Relaxed structures from a DFT study of WSi2 (I4/mmm); C11b structure, under a constant hydrostatic tension of 2 GPa, in shear on (110) along [1-11]

They can include metastable forms, forms that only their symmetry keeps from distorting, and reference structures, such as a clean host or a free molecule. Many lattices were held, and may come from another functional.

The crystal (WSi2), relaxed in r2SCAN with the lattice free, under a hydrostatic tension of 2 GPa:
{"group": "I4/mmm", "cell": {"a": 3.221, "c": 7.819}, "sites": [["Si", "4e", 0, 0, 0.335], ["W", "2a", 0, 0, 0]]}

The crystal (WSi2), relaxed in r2SCAN with its shear strain held at 1.4% and its other strains free, under a hydrostatic tension of 2 GPa:
{"group": "P-1", "cell": {"a": 3.208, "b": 3.235, "c": 4.503, "alpha": 69.36, "beta": 69.55, "gamma": 89.98}, "sites": [["Si", "2i", 0.3353, 0.3353, 0.3299], ["W", "1a", 0, 0, 0]]}

The crystal (WSi2), relaxed in r2SCAN with its shear strain held at 3.5% and its other strains free, under a hydrostatic tension of 2 GPa:
{"group": "P-1", "cell": {"a": 3.189, "b": 3.257, "c": 4.47, "alpha": 69.64, "beta": 70.14, "gamma": 89.9}, "sites": [["Si", "2i", 0.3358, 0.3359, 0.3299], ["W", "1a", 0, 0, 0]]}

The crystal (WSi2), relaxed in r2SCAN with its shear strain held at 7% and its other strains free, under a hydrostatic tension of 2 GPa:
{"group": "P-1", "cell": {"a": 3.161, "b": 3.299, "c": 4.419, "alpha": 70.01, "beta": 71.08, "gamma": 89.62}, "sites": [["Si", "2i", 0.3366, 0.3369, 0.3299], ["W", "1a", 0, 0, 0]]}

The crystal (WSi2), relaxed in r2SCAN with its shear strain held at 10.5% and its other strains free, under a hydrostatic tension of 2 GPa:
{"group": "P-1", "cell": {"a": 3.138, "b": 3.344, "c": 4.371, "alpha": 70.28, "beta": 71.97, "gamma": 89.16}, "sites": [["Si", "2i", 0.3368, 0.3375, 0.3298], ["W", "1a", 0, 0, 0]]}

The crystal (WSi2), relaxed in r2SCAN with its shear strain held at 14% and its other strains free, under a hydrostatic tension of 2 GPa:
{"group": "P-1", "cell": {"a": 3.121, "b": 3.392, "c": 4.326, "alpha": 70.45, "beta": 72.81, "gamma": 88.51}, "sites": [["Si", "2i", 0.3366, 0.3377, 0.3299], ["W", "1a", 0, 0, 0]]}

The crystal (WSi2), relaxed in r2SCAN with its shear strain held at 17.5% and its other strains free, under a hydrostatic tension of 2 GPa:
{"group": "P-1", "cell": {"a": 3.105, "b": 3.442, "c": 4.287, "alpha": 70.59, "beta": 73.54, "gamma": 87.69}, "sites": [["Si", "2i", 0.3357, 0.3373, 0.3304], ["W", "1a", 0, 0, 0]]}

The crystal (WSi2), relaxed in r2SCAN with its shear strain held at 21% and its other strains free, under a hydrostatic tension of 2 GPa:
{"group": "P-1", "cell": {"a": 3.092, "b": 3.495, "c": 4.252, "alpha": 70.67, "beta": 74.19, "gamma": 86.74}, "sites": [["Si", "2i", 0.334, 0.3364, 0.3309], ["W", "1a", 0, 0, 0]]}

The crystal (WSi2), relaxed in r2SCAN with its shear strain held at 28% and its other strains free, under a hydrostatic tension of 2 GPa:
{"group": "P-1", "cell": {"a": 3.065, "b": 3.613, "c": 4.204, "alpha": 70.73, "beta": 75.11, "gamma": 84.42}, "sites": [["Si", "2i", 0.3268, 0.3327, 0.3321], ["W", "1a", 0, 0, 0]]}

The crystal (WSi2), relaxed in r2SCAN with its shear strain held at 24.5% and its other strains free, under a hydrostatic tension of 2 GPa:
{"group": "P-1", "cell": {"a": 3.078, "b": 3.553, "c": 4.225, "alpha": 70.73, "beta": 74.69, "gamma": 85.66}, "sites": [["Si", "2i", 0.3308, 0.3351, 0.3314], ["W", "1a", 0, 0, 0]]}

The crystal (WSi2), relaxed in PBEsol with the lattice free, under a hydrostatic tension of 2 GPa:
{"group": "I4/mmm", "cell": {"a": 3.214, "c": 7.836}, "sites": [["Si", "4e", 0, 0, 0.3347], ["W", "2a", 0, 0, 0]]}

The crystal (WSi2), relaxed in PBEsol with its shear strain held at 1.4% and its other strains free, under a hydrostatic tension of 2 GPa:
{"group": "P-1", "cell": {"a": 3.2, "b": 3.228, "c": 4.507, "alpha": 69.43, "beta": 69.63, "gamma": 89.98}, "sites": [["Si", "2i", 0.3349, 0.335, 0.3306], ["W", "1a", 0, 0, 0]]}

The crystal (WSi2), relaxed in PBEsol with its shear strain held at 3.5% and its other strains free, under a hydrostatic tension of 2 GPa:
{"group": "P-1", "cell": {"a": 3.182, "b": 3.25, "c": 4.475, "alpha": 69.71, "beta": 70.21, "gamma": 89.9}, "sites": [["Si", "2i", 0.3354, 0.3355, 0.3306], ["W", "1a", 0, 0, 0]]}

The crystal (WSi2), relaxed in PBEsol with its shear strain held at 7% and its other strains free, under a hydrostatic tension of 2 GPa:
{"group": "P-1", "cell": {"a": 3.153, "b": 3.292, "c": 4.424, "alpha": 70.08, "beta": 71.18, "gamma": 89.62}, "sites": [["Si", "2i", 0.336, 0.3362, 0.3306], ["W", "1a", 0, 0, 0]]}

The crystal (WSi2), relaxed in PBEsol with its shear strain held at 10.5% and its other strains free, under a hydrostatic tension of 2 GPa:
{"group": "P-1", "cell": {"a": 3.13, "b": 3.336, "c": 4.378, "alpha": 70.36, "beta": 72.07, "gamma": 89.15}, "sites": [["Si", "2i", 0.336, 0.3366, 0.3308], ["W", "1a", 0, 0, 0]]}

The crystal (WSi2), relaxed in PBEsol with its shear strain held at 14% and its other strains free, under a hydrostatic tension of 2 GPa:
{"group": "P-1", "cell": {"a": 3.111, "b": 3.383, "c": 4.335, "alpha": 70.54, "beta": 72.94, "gamma": 88.5}, "sites": [["Si", "2i", 0.3356, 0.3366, 0.3312], ["W", "1a", 0, 0, 0]]}

The crystal (WSi2), relaxed in PBEsol with its shear strain held at 17.5% and its other strains free, under a hydrostatic tension of 2 GPa:
{"group": "P-1", "cell": {"a": 3.094, "b": 3.434, "c": 4.297, "alpha": 70.67, "beta": 73.66, "gamma": 87.68}, "sites": [["Si", "2i", 0.3347, 0.3361, 0.3315], ["W", "1a", 0, 0, 0]]}

The crystal (WSi2), relaxed in PBEsol with its shear strain held at 21% and its other strains free, under a hydrostatic tension of 2 GPa:
{"group": "P-1", "cell": {"a": 3.081, "b": 3.487, "c": 4.261, "alpha": 70.79, "beta": 74.29, "gamma": 86.76}, "sites": [["Si", "2i", 0.3328, 0.3353, 0.332], ["W", "1a", 0, 0, 0]]}

The crystal (WSi2), relaxed in PBEsol with its shear strain held at 28% and its other strains free, under a hydrostatic tension of 2 GPa:
{"group": "P-1", "cell": {"a": 3.049, "b": 3.607, "c": 4.214, "alpha": 70.82, "beta": 75.34, "gamma": 84.59}, "sites": [["Si", "2i", 0.3257, 0.3323, 0.3332], ["W", "1a", 0, 0, 0]]}

The crystal (WSi2), relaxed in PBEsol with its shear strain held at 24.5% and its other strains free, under a hydrostatic tension of 2 GPa:
{"group": "P-1", "cell": {"a": 3.064, "b": 3.545, "c": 4.235, "alpha": 70.84, "beta": 74.85, "gamma": 85.73}, "sites": [["Si", "2i", 0.3299, 0.3341, 0.3325], ["W", "1a", 0, 0, 0]]}

The crystal (WSi2), relaxed in RPBE with the lattice free, under a hydrostatic tension of 2 GPa:
{"group": "I4/mmm", "cell": {"a": 3.252, "c": 7.912}, "sites": [["Si", "4e", 0, 0, 0.3347], ["W", "2a", 0, 0, 0]]}

The crystal (WSi2), relaxed in RPBE with its shear strain held at 1.4% and its other strains free, under a hydrostatic tension of 2 GPa:
{"group": "P-1", "cell": {"a": 3.239, "b": 3.266, "c": 4.553, "alpha": 69.4, "beta": 69.59, "gamma": 89.98}, "sites": [["Si", "2i", 0.3349, 0.335, 0.3306], ["W", "1a", 0, 0, 0]]}

The crystal (WSi2), relaxed in RPBE with its shear strain held at 3.5% and its other strains free, under a hydrostatic tension of 2 GPa:
{"group": "P-1", "cell": {"a": 3.22, "b": 3.289, "c": 4.521, "alpha": 69.68, "beta": 70.18, "gamma": 89.9}, "sites": [["Si", "2i", 0.3354, 0.3355, 0.3306], ["W", "1a", 0, 0, 0]]}

The crystal (WSi2), relaxed in RPBE with its shear strain held at 7% and its other strains free, under a hydrostatic tension of 2 GPa:
{"group": "P-1", "cell": {"a": 3.192, "b": 3.33, "c": 4.47, "alpha": 70.06, "beta": 71.13, "gamma": 89.61}, "sites": [["Si", "2i", 0.336, 0.3363, 0.3306], ["W", "1a", 0, 0, 0]]}

The crystal (WSi2), relaxed in RPBE with its shear strain held at 10.5% and its other strains free, under a hydrostatic tension of 2 GPa:
{"group": "P-1", "cell": {"a": 3.169, "b": 3.375, "c": 4.423, "alpha": 70.36, "beta": 72.03, "gamma": 89.13}, "sites": [["Si", "2i", 0.3359, 0.3366, 0.3308], ["W", "1a", 0, 0, 0]]}

The crystal (WSi2), relaxed in RPBE with its shear strain held at 14% and its other strains free, under a hydrostatic tension of 2 GPa:
{"group": "P-1", "cell": {"a": 3.15, "b": 3.422, "c": 4.38, "alpha": 70.55, "beta": 72.87, "gamma": 88.47}, "sites": [["Si", "2i", 0.3355, 0.3367, 0.3312], ["W", "1a", 0, 0, 0]]}

The crystal (WSi2), relaxed in RPBE with its shear strain held at 17.5% and its other strains free, under a hydrostatic tension of 2 GPa:
{"group": "P-1", "cell": {"a": 3.134, "b": 3.473, "c": 4.342, "alpha": 70.7, "beta": 73.59, "gamma": 87.63}, "sites": [["Si", "2i", 0.3344, 0.3361, 0.3316], ["W", "1a", 0, 0, 0]]}

The crystal (WSi2), relaxed in RPBE with its shear strain held at 21% and its other strains free, under a hydrostatic tension of 2 GPa:
{"group": "P-1", "cell": {"a": 3.121, "b": 3.528, "c": 4.308, "alpha": 70.85, "beta": 74.18, "gamma": 86.68}, "sites": [["Si", "2i", 0.3324, 0.3353, 0.3321], ["W", "1a", 0, 0, 0]]}

The crystal (WSi2), relaxed in RPBE with its shear strain held at 28% and its other strains free, under a hydrostatic tension of 2 GPa:
{"group": "P-1", "cell": {"a": 3.093, "b": 3.647, "c": 4.266, "alpha": 70.84, "beta": 75.15, "gamma": 84.25}, "sites": [["Si", "2i", 0.3232, 0.3298, 0.3339], ["W", "1a", 0, 0, 0]]}

The crystal (WSi2), relaxed in RPBE with its shear strain held at 26.25% and its other strains free, under a hydrostatic tension of 2 GPa:
{"group": "P-1", "cell": {"a": 3.1, "b": 3.615, "c": 4.27, "alpha": 70.91, "beta": 74.96, "gamma": 85.03}, "sites": [["Si", "2i", 0.3269, 0.3328, 0.3331], ["W", "1a", 0, 0, 0]]}

The crystal (WSi2), relaxed in RPBE with its shear strain held at 24.5% and its other strains free, under a hydrostatic tension of 2 GPa:
{"group": "P-1", "cell": {"a": 3.106, "b": 3.585, "c": 4.282, "alpha": 70.9, "beta": 74.72, "gamma": 85.59}, "sites": [["Si", "2i", 0.3287, 0.3336, 0.3328], ["W", "1a", 0, 0, 0]]}
